Relaxed structures from a DFT study of these cases:
- W on Ga's site with added H near the interface of amorphous SiO2 on amorphous InGaZnO4 (model 2)
- W on Ga's site near the interface of amorphous SiO2 on amorphous InGaZnO4 (model 2)

They can include metastable forms and reference structures, such as a clean host or a free molecule. Learned potentials proposed many of the starting structures, and made any amorphous part.

A periodic cell (Ga19HIn20O150Si35WZn20, charge +1, net moment 1 μB), relaxed in r2SCAN:
246
Lattice="11 0 0 0 11 0 0 0 26.7144" pbc="T T T"
O 3.466 9.131 0.013
In 10.986 9.063 0.008
In 8.406 5.862 0.075
Zn 9.019 1.204 0.214
O 6.989 1.509 0.175
Zn 10.721 3.559 0.605
O 7.227 4.022 0.556
O 6.649 6.953 0.687
Zn 5.866 0.205 0.903
O 6.769 9.521 0.874
O 9.733 10.575 0.959
Ga 2.532 10.553 1.055
Zn 2.671 7.621 1.165
O 9.722 7.823 1.23
Zn 2.357 2.594 1.703
O 3.94 6.307 1.663
O 4.217 0.067 1.75
O 9.545 2.444 1.791
O 1.457 9.196 1.779
O 1.015 4.113 2.011
O 1.614 0.886 2.12
O 9.071 5.383 2.084
In 8.486 9.261 2.202
Zn 10.709 6.604 2.322
Zn 10.564 0.758 2.414
In 7.901 3.504 2.566
In 5.717 6.703 2.558
O 3.533 3.379 2.943
O 1.474 6.874 2.952
In 2.836 5.296 3.157
O 6.616 2.072 3.364
O 7.461 7.71 3.422
Ga 4.563 10.338 3.44
O 8.973 10.835 3.515
Ga 1.643 8.636 3.607
O 6.756 5.132 3.653
O 3.543 8.827 3.693
In 0.058 3.645 3.79
Ga 8.479 6.05 3.82
O 6.361 10.264 3.757
Zn 4.833 2.482 4.009
Zn 1.918 0.849 4.18
Ga 7.425 0.708 4.322
O 0.182 1.677 4.258
O 3.846 0.713 4.446
O 9.141 4.103 4.396
O 4.454 6.328 4.38
O 10.053 6.803 4.394
O 0.909 10.054 4.589
O 1.543 4.681 5.079
Zn 6.871 8.746 5.088
Zn 10.107 0.165 5.156
Ga 5.726 5.228 5.342
Ga 3.746 7.785 5.424
O 1.824 7.845 5.543
O 8.588 1.35 5.64
O 4.567 3.724 5.583
In 0.268 6.394 6.042
O 5.024 9.096 5.969
Ga 2.784 3.69 6.143
O 6.699 6.796 6.127
O 8.26 9.626 6.129
O 6.111 1.091 6.352
O 2.438 1.864 6.361
In 8.974 3.259 6.383
Ga 1.088 9.528 6.433
In 4.243 0.242 6.494
O 7.011 4.284 6.457
O 0.013 0.028 6.943
O 4.04 6.687 6.971
O 9.565 5.331 7.061
O 2.677 10.021 7.22
Zn 7.785 0.4 7.274
Ga 7.768 5.845 7.34
Ga 0.931 1.532 7.429
Zn 6.11 2.791 7.359
O 10.848 3.005 7.364
O 10.847 8.348 7.371
Zn 5.59 7.824 7.458
Ga 9.031 8.864 7.572
O 2.844 4.2 7.907
O 1.065 6.119 8.107
O 8.006 2.301 8.177
Ga 3.006 6.036 8.326
O 8.255 7.41 8.401
Zn 10.912 4.574 8.474
O 4.415 0.695 8.667
O 8.358 10.136 8.81
Zn 3.346 2.662 8.993
O 1.706 1.622 9.143
O 7.329 5.196 9.091
Ga 0.659 7.798 9.134
O 5.442 8.738 9.073
In 3.567 9.762 9.072
O 5.29 3.161 9.163
O 2.611 7.778 9.347
Ga 8.679 2.721 9.827
O 4.264 5.892 9.79
Ga 8.801 6.181 9.871
O 0.568 9.54 9.921
Ga 5.74 4.785 9.966
Zn 9.882 10.482 10.003
O 9.688 4.351 10.141
O 9.947 1.433 10.236
In 5.588 1.317 10.294
O 10.411 7.062 10.268
In 7.08 8.951 10.322
Ga 0.71 1.661 10.641
H 3.135 3.914 10.734
Ga 3.805 7.298 10.91
O 7.415 2.177 11.111
O 3.471 10.127 11.068
O 7.952 7.16 11.217
O 6.217 10.634 11.378
O 3.955 1.889 11.565
O 8.834 9.742 11.568
O 6.157 4.857 11.712
O 1.03 3.121 11.784
O 5.338 7.918 11.842
In 1.597 9.604 11.761
Zn 10.627 4.547 11.997
O 0.83 0.529 12.074
O 2.515 7.694 12.133
W 3.035 3.238 12.32
In 9.694 7.933 12.343
In 7.882 0.488 12.408
O 2.484 5.015 12.849
In 6.782 6.49 12.844
In 4.607 9.726 12.753
O 10.6 6.175 12.931
Zn 6.5 3.428 12.982
Zn 1.389 6.642 13.318
O 4.556 3.622 13.506
O 0.375 8.875 13.481
In 0.37 1.815 13.635
O 6.535 1.614 13.658
O 10.064 3.43 13.669
O 9.378 0.675 13.835
O 7.815 4.804 13.833
O 2.657 10.091 13.78
O 8.18 7.729 13.933
O 5.745 10.279 14.333
O 2.251 2.59 14.377
In 3.816 5.313 14.422
O 5.378 6.687 14.429
Si 1.317 9.697 14.56
Si 8.989 4.103 14.709
Si 5.853 0.783 14.897
O 0.42 0.012 15.059
O 2.345 6.556 15.216
Si 9.757 10.961 15.237
O 4.419 1.382 15.384
O 8.156 2.994 15.549
Si 8.267 8.158 15.493
O 9.09 9.546 15.496
Si 3.234 2.41 15.678
O 9.837 4.903 15.862
Si 5.426 7.385 15.914
O 1.53 8.917 15.948
O 3.912 3.908 16.142
O 6.766 8.217 16.123
O 4.129 8.324 16.07
O 6.826 0.863 16.207
Si 2.608 7.766 16.277
O 9.445 0.917 16.48
O 9.04 7.213 16.526
Si 8.09 1.791 16.606
O 2.334 1.993 16.938
O 5.21 6.077 16.883
Si 9.426 5.791 17.163
Si 4.711 4.635 17.421
O 2.477 7.375 17.818
O 5.95 3.756 17.902
O 8.202 5.067 17.949
O 8.079 2.376 18.105
O 0.484 0.698 18.268
O 10.575 6.086 18.259
Si 1.758 1.711 18.416
Si 7.439 3.783 18.571
O 3.657 4.772 18.605
O 1.286 3.086 19.134
O 2.9 0.973 19.313
O 9.869 9.655 19.3
Si 2.543 7.82 19.371
Si 10.779 10.996 19.549
O 3.028 9.34 19.58
Si 10.844 6.461 19.823
O 1.086 7.485 19.961
Si 3.79 5.305 20.142
O 7.427 3.825 20.178
O 3.597 6.896 20.151
O 9.842 1.067 20.335
Si 2.61 10.721 20.319
O 9.645 7.322 20.515
O 1.018 10.64 20.546
Si 1.233 3.829 20.581
O 0.138 5.033 20.556
O 5.259 5.095 20.69
Si 9.278 8.9 20.656
O 2.665 4.496 20.953
O 7.683 8.992 20.981
Si 6.503 4.378 21.392
O 0.973 2.684 21.692
O 3.316 10.973 21.735
Si 9.358 0.536 21.794
O 9.834 9.932 21.845
O 7.738 0.496 21.87
O 5.587 9.878 22.226
Si 7.182 9.984 22.194
O 5.896 3.156 22.258
O 7.276 5.454 22.282
O 10.002 1.472 22.937
Si 4.373 10.686 22.914
Si 0.436 2.212 23.134
O 8.776 7.409 23.35
O 9.58 4.995 23.381
Si 8.224 5.885 23.519
O 4.972 1.048 23.551
Si 5.345 2.61 23.656
O 7.772 9.723 23.689
O 1.36 1.203 24.019
O 0.458 3.483 24.118
O 3.712 9.83 24.112
O 3.968 3.345 24.175
O 0.921 6.003 24.256
Si 8.826 8.68 24.355
Si 10.758 4.886 24.454
O 6.491 2.895 24.777
O 3.22 7.317 24.778
O 10.264 9.195 24.801
O 7.537 5.663 24.935
Si 3.942 8.7 25.245
Si 2.039 6.37 25.366
O 5.546 8.459 25.38
Si 1.176 1.296 25.638
Si 3.459 3.527 25.698
O 8.12 8.21 25.769
O 2.73 4.953 25.894
O 10.219 4.908 26.01
O 10.767 1.889 26.172
O 2.374 2.365 26.235
O 1.469 10.834 26.254
Si 6.37 2.97 26.393
Si 6.681 8.303 26.497
O 1.292 7.167 26.564
O 4.752 3.203 26.67

A periodic cell (Ga19HIn20O150Si35WZn20, charge +2), relaxed in r2SCAN:
246
Lattice="11 0 0 0 11 0 0 0 26.7144" pbc="T T T"
O 3.459 9.139 0.006
In 10.962 9.07 0.007
In 8.381 5.844 0.064
Zn 9.004 1.216 0.211
O 6.978 1.512 0.18
Zn 10.716 3.568 0.591
O 7.211 4.018 0.567
O 6.644 6.947 0.697
Zn 5.847 0.193 0.859
O 6.746 9.511 0.891
Ga 2.519 10.554 1.03
O 9.711 10.589 0.969
Zn 2.663 7.626 1.144
O 9.715 7.852 1.257
O 4.202 0.082 1.731
Zn 2.354 2.605 1.677
O 3.932 6.326 1.669
O 9.551 2.465 1.812
O 1.463 9.197 1.777
O 1.015 4.128 1.992
O 1.592 0.895 2.091
O 9.058 5.394 2.083
In 8.469 9.277 2.222
Zn 10.699 6.611 2.312
Zn 10.54 0.765 2.405
In 7.889 3.507 2.579
In 5.711 6.715 2.565
O 3.502 3.379 2.958
O 1.457 6.874 2.965
In 2.825 5.304 3.144
O 6.6 2.09 3.393
O 7.442 7.724 3.45
Ga 4.547 10.358 3.41
O 8.931 10.86 3.533
Ga 1.634 8.635 3.598
O 6.751 5.146 3.67
O 3.532 8.854 3.737
In 0.047 3.643 3.754
Ga 8.474 6.065 3.814
O 6.322 10.265 3.817
Zn 4.816 2.506 4.015
Zn 1.909 0.817 4.1
O 0.215 1.693 4.285
O 3.814 0.725 4.438
Ga 7.377 0.727 4.381
O 9.149 4.117 4.402
O 4.445 6.343 4.384
O 10.034 6.826 4.407
O 0.878 10.053 4.563
Zn 10.102 0.192 5.128
O 1.524 4.686 5.085
Zn 6.847 8.738 5.125
Ga 5.718 5.247 5.353
Ga 3.726 7.787 5.434
O 4.562 3.745 5.603
O 1.8 7.858 5.552
O 8.603 1.372 5.655
In 0.259 6.391 6.03
Ga 2.773 3.734 6.149
O 5.011 9.077 6.06
O 6.649 6.805 6.192
O 8.216 9.637 6.181
O 6.136 1.082 6.3
In 4.282 0.182 6.44
In 8.993 3.277 6.384
Ga 1.053 9.531 6.404
O 2.523 1.905 6.507
O 7.022 4.287 6.455
O 10.988 0.033 6.924
O 3.994 6.667 6.965
O 9.561 5.343 7.091
O 2.636 10.063 7.187
Zn 7.821 0.409 7.283
Zn 6.138 2.777 7.324
Ga 0.923 1.516 7.418
O 10.849 2.995 7.396
Ga 7.756 5.842 7.353
O 10.821 8.368 7.391
Zn 5.5 7.8 7.551
Ga 9.003 8.858 7.604
O 2.812 4.197 7.943
O 1.057 6.134 8.099
O 8.017 2.285 8.197
Ga 2.981 6.03 8.337
O 8.199 7.415 8.434
Zn 10.943 4.578 8.47
O 4.47 0.662 8.605
Zn 3.39 2.479 8.671
O 8.335 10.121 8.866
O 1.723 1.532 9.138
O 5.289 3.141 9.129
O 7.374 5.145 9.11
Ga 0.662 7.827 9.116
In 3.415 9.858 9.071
O 2.588 7.812 9.321
O 5.243 8.593 9.273
O 4.312 5.917 9.745
Ga 8.698 2.736 9.836
Ga 5.751 4.763 9.935
Ga 8.829 6.177 9.863
O 0.594 9.582 9.947
Zn 9.876 10.493 10.037
O 9.74 4.353 10.172
O 10.419 7.098 10.245
In 5.56 1.334 10.29
O 9.969 1.456 10.285
In 7.068 8.934 10.368
Ga 0.75 1.663 10.634
Ga 4.055 7.485 10.716
H 3.392 4.25 10.914
O 7.423 2.225 11.14
O 3.506 10.312 11.06
O 8.005 7.124 11.231
O 6.225 10.677 11.347
O 3.847 2.049 11.417
O 8.842 9.739 11.609
O 1.192 3.173 11.743
O 6.113 4.86 11.707
In 1.656 9.676 11.762
O 5.529 7.984 11.86
Zn 10.656 4.591 11.998
O 0.853 0.591 12.107
O 2.833 7.87 12.114
W 3.05 3.382 12.311
In 9.726 7.927 12.337
In 7.862 0.479 12.423
Zn 6.652 3.404 12.844
In 6.818 6.474 12.844
In 4.572 9.675 12.766
O 2.509 5.122 12.878
O 10.764 6.235 12.879
Zn 1.534 6.84 13.211
O 4.5 3.648 13.412
O 0.484 8.868 13.465
O 6.503 1.658 13.63
O 10.137 3.458 13.642
In 0.357 1.796 13.694
O 7.882 4.772 13.768
O 2.68 10.189 13.806
O 9.357 0.693 13.855
O 8.244 7.655 13.943
O 5.762 10.311 14.288
O 2.223 2.617 14.374
O 5.393 6.658 14.422
In 3.796 5.346 14.498
Si 1.357 9.735 14.576
Si 9.038 4.098 14.693
Si 5.834 0.81 14.868
O 0.403 0.016 15.058
O 2.349 6.635 15.206
Si 9.738 10.948 15.244
O 4.39 1.403 15.335
O 8.222 2.966 15.51
Si 8.305 8.12 15.492
O 9.114 9.514 15.452
Si 3.196 2.4 15.682
O 9.853 4.915 15.848
Si 5.446 7.378 15.904
O 1.58 8.985 15.975
O 3.906 3.9 16.122
O 6.795 8.192 16.097
O 4.169 8.343 16.056
O 6.798 0.904 16.179
Si 2.639 7.815 16.294
O 9.412 0.869 16.504
Si 8.086 1.79 16.596
O 9.075 7.215 16.555
O 2.308 1.985 16.938
O 5.189 6.066 16.859
Si 9.445 5.78 17.172
Si 4.704 4.627 17.424
O 2.512 7.4 17.823
O 5.948 3.755 17.89
O 8.199 5.061 17.925
O 8.076 2.384 18.086
O 0.467 0.691 18.267
O 10.589 6.051 18.273
Si 1.738 1.704 18.427
Si 7.439 3.785 18.568
O 3.64 4.768 18.593
O 1.271 3.084 19.133
O 2.888 0.968 19.309
O 9.858 9.644 19.3
Si 2.552 7.822 19.388
O 3.038 9.338 19.607
Si 10.765 10.985 19.552
Si 10.848 6.453 19.835
O 1.088 7.481 19.952
Si 3.784 5.29 20.14
O 7.434 3.825 20.172
O 3.595 6.881 20.158
O 9.83 1.059 20.333
Si 2.603 10.723 20.33
O 9.645 7.315 20.515
O 1.01 10.633 20.543
Si 1.227 3.819 20.588
O 0.142 5.031 20.577
O 5.26 5.071 20.659
Si 9.269 8.892 20.659
O 2.667 4.474 20.95
O 7.673 8.979 20.982
Si 6.502 4.374 21.387
O 0.963 2.671 21.69
O 3.303 10.995 21.744
Si 9.343 0.53 21.793
O 9.823 9.927 21.845
O 7.723 0.487 21.864
O 5.57 9.877 22.212
Si 7.166 9.976 22.189
O 5.899 3.156 22.259
O 7.262 5.465 22.269
O 9.983 1.471 22.934
Si 4.368 10.691 22.913
Si 0.417 2.209 23.131
O 9.557 4.993 23.376
O 8.767 7.41 23.355
Si 8.205 5.888 23.513
O 4.976 1.046 23.556
Si 5.343 2.61 23.655
O 7.748 9.717 23.689
O 1.341 1.202 24.018
O 0.439 3.484 24.113
O 3.708 9.831 24.109
O 3.961 3.343 24.169
O 0.903 6.005 24.251
Si 10.739 4.887 24.445
Si 8.808 8.682 24.357
O 6.482 2.9 24.782
O 3.204 7.318 24.779
O 10.242 9.21 24.804
O 7.509 5.664 24.926
Si 3.935 8.698 25.238
Si 2.021 6.371 25.361
O 5.536 8.451 25.388
Si 1.156 1.296 25.634
Si 3.447 3.528 25.688
O 8.11 8.21 25.778
O 2.714 4.952 25.889
O 10.199 4.911 26.003
O 10.751 1.894 26.176
O 2.361 2.363 26.23
O 1.443 10.831 26.245
Si 6.354 2.972 26.396
Si 6.672 8.297 26.504
O 1.275 7.166 26.564
O 4.735 3.203 26.671

A periodic cell (Ga19HIn20O150Si35WZn20, net moment 2 μB), relaxed in r2SCAN:
246
Lattice="11 0 0 0 11 0 0 0 26.7144" pbc="T T T"
In 10.964 9.081 0.03
O 3.443 9.152 0
O 6.982 1.521 0.149
In 8.396 5.875 0.092
Zn 9.012 1.217 0.221
Zn 10.711 3.574 0.614
O 7.213 4.035 0.551
O 6.635 6.971 0.685
Zn 5.875 0.238 0.928
O 6.761 9.542 0.886
O 9.721 10.592 0.983
Ga 2.513 10.579 1.053
Zn 2.65 7.643 1.171
O 9.692 7.842 1.239
O 4.206 0.081 1.731
Zn 2.341 2.609 1.744
O 3.921 6.334 1.662
O 9.521 2.459 1.774
O 1.449 9.214 1.778
O 1.004 4.125 2.013
O 1.601 0.901 2.121
O 9.052 5.39 2.089
In 8.463 9.285 2.248
Zn 10.531 0.784 2.442
Zn 10.674 6.634 2.353
In 7.88 3.5 2.578
In 5.7 6.718 2.563
O 3.548 3.416 2.935
O 1.453 6.902 2.956
In 2.817 5.321 3.163
O 6.59 2.058 3.342
O 7.438 7.712 3.44
Ga 4.543 10.354 3.417
Ga 1.626 8.662 3.618
O 8.92 10.864 3.55
O 6.724 5.134 3.656
O 3.526 8.85 3.719
In 0.042 3.687 3.808
Ga 8.451 6.045 3.833
O 6.326 10.252 3.784
Zn 4.822 2.5 4.016
Zn 1.896 0.881 4.213
O 0.156 1.705 4.234
O 3.828 0.728 4.425
Ga 7.343 0.731 4.416
O 9.11 4.12 4.404
O 4.435 6.345 4.384
O 10.023 6.824 4.393
O 0.874 10.081 4.583
O 1.538 4.707 5.079
Zn 6.836 8.739 5.116
Zn 10.092 0.205 5.159
Ga 5.702 5.246 5.354
Ga 3.724 7.796 5.436
O 4.56 3.726 5.619
O 1.803 7.879 5.553
O 8.601 1.375 5.669
In 0.244 6.415 6.038
O 5.004 9.083 6.055
O 6.132 1.117 6.194
Ga 2.765 3.7 6.151
O 6.663 6.808 6.159
O 8.188 9.652 6.176
O 2.406 1.88 6.314
In 8.966 3.27 6.411
Ga 1.049 9.559 6.43
In 4.273 0.223 6.454
O 6.993 4.291 6.46
O 10.995 0.062 6.955
O 4.01 6.667 6.957
O 9.541 5.333 7.074
O 2.632 10.099 7.199
Zn 7.763 0.422 7.296
Zn 6.042 2.792 7.303
Ga 0.96 1.541 7.447
O 10.829 2.987 7.432
Ga 7.743 5.843 7.352
O 10.799 8.379 7.364
Zn 5.532 7.794 7.532
Ga 8.98 8.87 7.596
O 2.758 4.25 7.904
O 1.019 6.154 8.098
O 7.937 2.29 8.201
Ga 2.956 6.082 8.322
O 8.21 7.408 8.423
Zn 10.914 4.59 8.477
O 4.713 0.451 8.558
O 8.296 10.12 8.859
In 3.518 9.792 9.035
O 5.217 3.145 9.139
O 7.33 5.167 9.104
Ga 0.637 7.834 9.107
O 1.795 1.624 9.158
Zn 3.225 2.962 9.237
O 2.579 7.812 9.286
O 5.276 8.471 9.295
Ga 8.672 2.727 9.827
O 4.235 5.862 9.773
Ga 5.728 4.772 9.95
Ga 8.811 6.171 9.871
O 0.57 9.577 9.907
Zn 9.852 10.468 10.021
In 5.6 1.296 10.23
O 9.948 1.43 10.223
O 9.692 4.354 10.158
O 10.407 7.097 10.257
In 7.058 8.925 10.381
Ga 0.718 1.623 10.618
H 3.109 3.943 10.752
Ga 4.022 7.435 10.753
O 3.507 10.183 11.038
O 7.406 2.205 11.129
O 7.989 7.123 11.24
O 6.222 10.65 11.387
O 3.961 1.889 11.531
O 8.838 9.731 11.607
O 6.101 4.868 11.713
In 1.647 9.593 11.722
O 1.036 3.083 11.783
O 5.468 7.955 11.915
Zn 10.648 4.538 11.994
O 0.832 0.5 12.061
O 2.711 7.744 12.061
W 3.038 3.2 12.341
In 9.729 7.919 12.336
In 7.883 0.494 12.409
O 2.493 4.988 12.83
In 4.62 9.736 12.754
Zn 6.509 3.401 12.916
O 10.696 6.183 12.896
In 6.822 6.468 12.858
Zn 1.498 6.69 13.152
O 4.559 3.584 13.516
O 0.455 8.851 13.452
In 0.373 1.798 13.608
O 6.557 1.62 13.683
O 10.099 3.435 13.682
O 9.387 0.687 13.844
O 7.836 4.768 13.808
O 2.694 10.128 13.773
O 8.247 7.674 13.962
O 2.282 2.575 14.353
In 3.845 5.322 14.371
O 5.754 10.284 14.352
O 5.433 6.646 14.463
Si 1.358 9.701 14.538
Si 9.006 4.094 14.705
Si 5.874 0.783 14.913
O 0.439 0.001 15.042
O 2.395 6.575 15.172
Si 9.779 10.959 15.234
O 4.445 1.389 15.417
Si 8.307 8.147 15.504
O 9.121 9.54 15.487
O 8.188 2.989 15.565
Si 3.264 2.429 15.666
O 9.832 4.924 15.855
Si 5.465 7.375 15.929
O 1.579 8.93 15.933
O 3.938 3.931 16.127
O 6.802 8.216 16.125
O 4.172 8.322 16.073
O 6.848 0.86 16.226
Si 2.645 7.766 16.247
O 9.467 0.902 16.49
Si 8.116 1.783 16.615
O 9.072 7.235 16.577
O 2.343 2.033 16.922
O 5.253 6.092 16.93
Si 9.439 5.792 17.17
Si 4.735 4.639 17.414
O 2.491 7.367 17.789
O 5.965 3.745 17.899
O 8.214 5.066 17.955
O 8.103 2.374 18.114
O 0.504 0.716 18.253
O 10.595 6.057 18.268
Si 1.777 1.733 18.399
Si 7.452 3.778 18.572
O 3.674 4.762 18.598
O 1.303 3.099 19.135
O 2.918 0.983 19.29
Si 2.558 7.824 19.336
O 9.885 9.668 19.285
Si 10.798 0.009 19.53
O 3.042 9.346 19.543
Si 10.865 6.465 19.821
O 1.104 7.495 19.938
Si 3.808 5.313 20.126
O 3.61 6.904 20.125
O 7.436 3.825 20.18
O 9.864 1.081 20.317
Si 2.629 10.726 20.29
O 9.669 7.336 20.507
O 1.037 10.645 20.522
Si 1.256 3.838 20.584
O 0.165 5.047 20.572
Si 9.298 8.914 20.644
O 5.279 5.119 20.674
O 2.691 4.505 20.95
O 7.702 9.004 20.969
Si 6.509 4.388 21.39
O 0.995 2.69 21.689
O 3.335 10.971 21.707
O 7.752 0.508 21.84
Si 9.373 0.552 21.775
O 9.853 9.95 21.828
O 5.881 3.173 22.248
O 5.603 9.891 22.211
Si 7.198 9.998 22.18
O 7.28 5.462 22.284
O 10.005 1.496 22.915
Si 4.383 10.692 22.899
Si 0.442 2.229 23.13
O 8.765 7.43 23.348
O 9.581 5.017 23.377
O 4.973 1.06 23.53
Si 8.223 5.901 23.524
Si 5.334 2.626 23.649
O 7.788 9.751 23.674
O 1.353 1.214 24.015
O 0.458 3.505 24.102
O 3.716 9.836 24.09
O 3.953 3.35 24.166
O 0.919 6.021 24.251
Si 8.822 8.697 24.36
Si 10.756 4.903 24.456
O 6.481 2.918 24.763
O 3.218 7.333 24.771
O 10.261 9.203 24.808
O 7.539 5.681 24.939
Si 3.935 8.718 25.243
Si 2.035 6.389 25.366
O 5.539 8.486 25.385
Si 1.163 1.312 25.638
Si 3.446 3.536 25.694
O 8.103 8.24 25.765
O 2.727 4.968 25.882
O 10.213 4.92 26.006
O 10.75 1.91 26.153
O 2.361 2.379 26.224
O 1.449 10.85 26.249
Si 6.363 2.986 26.384
Si 6.673 8.328 26.508
O 1.284 7.184 26.558
O 4.744 3.212 26.656

A periodic cell (Ga19HIn20O150Si35WZn20, charge +1, net moment 1 μB), relaxed in r2SCAN:
246
Lattice="11 0 0 0 11 0 0 0 26.7144" pbc="T T T"
In 10.987 9.005 0.033
In 8.427 5.828 0.128
O 3.495 9.025 0.088
Zn 9.033 1.143 0.226
O 7.003 1.471 0.166
Zn 10.731 3.501 0.614
O 7.238 3.979 0.583
O 6.674 6.92 0.725
Zn 5.891 0.189 0.944
O 6.769 9.487 0.898
O 9.738 10.512 0.98
Ga 2.543 10.473 1.06
Zn 2.668 7.523 1.204
O 9.712 7.761 1.249
Zn 2.366 2.511 1.705
O 3.947 6.209 1.706
O 4.228 0.002 1.758
O 9.561 2.382 1.807
O 1.46 9.126 1.801
O 1.035 4.028 2.019
O 1.621 0.804 2.112
O 9.098 5.309 2.107
In 8.473 9.205 2.234
Zn 10.559 0.682 2.431
Zn 10.703 6.552 2.353
In 7.906 3.413 2.587
In 5.717 6.639 2.582
O 3.521 3.272 2.985
O 1.479 6.788 2.951
In 2.824 5.195 3.183
O 6.615 1.969 3.36
O 7.47 7.618 3.429
Ga 4.575 10.208 3.416
O 8.944 10.776 3.537
O 6.755 5.049 3.635
Ga 1.672 8.534 3.623
O 3.571 8.695 3.711
In 0.065 3.535 3.787
Ga 8.494 5.965 3.832
O 6.365 10.149 3.764
Zn 4.828 2.346 3.998
Zn 1.932 0.722 4.154
O 0.21 1.566 4.256
O 3.85 0.571 4.443
Ga 7.37 0.631 4.423
O 9.163 4.042 4.396
O 10.053 6.748 4.427
O 4.428 6.202 4.451
O 0.944 9.939 4.61
Zn 10.094 0.059 5.142
O 1.562 4.574 5.069
Zn 6.893 8.655 5.097
Ga 5.75 5.118 5.316
Ga 3.739 7.642 5.505
O 8.643 1.321 5.643
O 4.601 3.59 5.619
O 1.83 7.712 5.568
O 5.023 8.956 6.003
Ga 2.788 3.557 6.109
In 0.229 6.299 6.095
O 6.694 6.743 6.084
O 8.294 9.561 6.108
O 6.17 0.916 6.185
O 2.504 1.724 6.39
In 9.049 3.228 6.411
O 7.062 4.232 6.387
In 4.283 0.024 6.457
Ga 1.101 9.398 6.452
O 10.993 10.887 6.917
Zn 6.125 2.671 7.119
O 9.564 5.267 7.096
O 4.057 6.58 7.132
O 10.968 2.923 7.227
Zn 7.858 0.382 7.273
Ga 7.785 5.81 7.267
O 2.682 9.828 7.284
Ga 0.936 1.37 7.384
O 10.858 8.273 7.445
Zn 5.644 7.712 7.497
Ga 9.061 8.84 7.571
O 2.71 4.065 7.898
O 8.011 2.276 8.122
O 1.119 6.132 8.114
Ga 2.974 5.913 8.426
O 8.254 7.393 8.382
O 4.48 0.514 8.536
Zn 0.554 4.264 8.453
Zn 3.354 2.36 8.768
O 8.358 10.114 8.79
O 5.348 3.025 8.862
O 7.011 5.407 8.982
O 1.676 1.375 9.092
O 5.419 8.611 9.11
Ga 0.615 7.708 9.222
In 3.569 9.632 9.153
O 2.625 7.621 9.621
Ga 8.604 2.682 9.806
Ga 5.642 4.579 9.786
Ga 8.634 6.104 9.835
Zn 9.85 10.552 10.005
O 9.96 1.476 10.062
O 3.903 5.362 10.085
O 0.458 9.431 10.065
In 5.464 1.218 10.24
O 0.861 3.894 10.327
O 10.349 6.851 10.264
In 7.085 8.893 10.275
O 9.094 4.37 10.418
Ga 0.661 2.066 10.465
O 3.883 2.488 10.826
O 3.477 10.555 11.003
O 7.324 2.065 11.058
O 7.852 7.083 11.23
Ga 3.617 7.179 11.241
O 6.118 10.533 11.313
Zn 10.751 4.992 11.487
O 8.767 9.697 11.523
O 5.69 4.617 11.699
In 1.542 10.151 11.714
W 3.488 4.033 11.797
O 5.262 7.826 11.909
O 0.806 1.093 12.019
In 9.657 7.93 12.296
O 2.665 8.383 12.351
In 7.642 0.334 12.463
O 3.014 5.885 12.487
O 2.035 3.448 12.556
Zn 6.976 3.367 12.587
In 4.405 9.711 12.733
In 6.651 6.416 12.844
O 10.832 6.315 12.854
H 4.275 3.66 13.307
Zn 1.441 7.17 13.327
O 0.325 9.132 13.397
O 6.321 1.821 13.51
O 7.942 4.764 13.562
O 10.203 3.447 13.686
O 9.058 0.699 13.817
In 0.763 2.146 13.792
O 2.471 10.637 13.775
O 8.187 7.617 13.889
O 5.65 10.483 14.175
In 3.404 5.124 14.464
O 5.286 6.295 14.503
Si 1.21 9.972 14.508
Si 9.076 4.144 14.605
Si 5.702 0.992 14.764
O 0.244 0.222 15.024
O 2.099 3.183 15.057
Si 9.579 0.038 15.161
O 4.249 1.59 15.192
O 2.152 6.606 15.204
Si 8.211 8.168 15.416
O 9.066 9.537 15.4
O 8.182 3.119 15.508
O 4.069 8.3 15.733
O 9.787 5.083 15.751
Si 5.356 7.317 15.791
O 6.642 8.259 15.842
O 1.533 9.074 15.809
Si 3.276 2.585 15.97
O 6.635 1.114 16.096
O 4.123 4.03 16.231
Si 2.554 7.878 16.162
O 9.239 0.893 16.473
Si 7.984 1.903 16.542
O 8.856 7.283 16.588
Si 9.418 5.876 17.123
O 5.213 6.307 17.061
O 2.706 1.96 17.301
Si 4.783 4.829 17.533
O 2.551 7.589 17.731
O 5.996 3.949 18.031
O 8.329 5.07 18.009
O 8.001 2.421 18.071
O 10.619 6.209 18.163
O 0.571 0.791 18.353
Si 1.845 1.781 18.642
Si 7.494 3.842 18.633
O 3.648 4.862 18.652
O 1.312 3.194 19.207
Si 2.581 7.925 19.317
O 9.85 9.745 19.279
Si 10.782 0.058 19.576
O 3.027 9.445 19.595
O 2.886 1.093 19.672
Si 10.858 6.551 19.744
O 1.123 7.545 19.873
O 3.637 7.005 20.106
O 7.465 3.865 20.24
Si 3.788 5.409 20.187
O 9.841 1.128 20.36
O 9.66 7.402 20.447
O 0.11 5.137 20.517
Si 2.569 10.724 20.48
Si 1.219 3.955 20.642
Si 9.263 8.965 20.625
O 0.969 10.626 20.609
O 5.253 5.147 20.737
O 2.635 4.658 21.017
O 7.67 9.03 20.972
Si 6.496 4.405 21.43
O 0.949 2.806 21.748
Si 9.345 0.575 21.811
O 9.809 9.969 21.838
O 7.726 0.521 21.901
O 3.23 10.837 21.923
Si 7.187 9.997 22.216
O 5.88 3.168 22.268
O 7.26 5.466 22.342
O 5.591 9.874 22.275
O 10.003 1.497 22.955
Si 4.388 10.652 23.015
Si 0.436 2.236 23.168
O 9.58 4.975 23.418
O 8.79 7.399 23.373
O 4.984 1.047 23.572
Si 8.232 5.88 23.563
Si 5.35 2.61 23.671
O 7.792 9.719 23.701
O 1.364 1.196 24.017
O 3.97 3.334 24.192
O 0.455 3.464 24.2
O 0.921 5.982 24.271
O 3.776 9.831 24.254
Si 8.839 8.672 24.376
Si 10.755 4.872 24.497
O 6.501 2.897 24.786
O 3.224 7.282 24.791
O 10.281 9.18 24.82
O 7.559 5.662 24.985
Si 3.97 8.632 25.312
Si 2.044 6.335 25.381
O 5.567 8.365 25.411
Si 1.196 1.242 25.644
Si 3.465 3.494 25.718
O 8.138 8.212 25.794
O 2.731 4.919 25.916
O 10.231 4.887 26.054
O 10.786 1.82 26.195
O 2.389 2.319 26.245
O 1.509 10.774 26.24
Si 6.383 2.941 26.405
Si 6.704 8.264 26.528
O 1.296 7.124 26.581
O 4.762 3.167 26.684
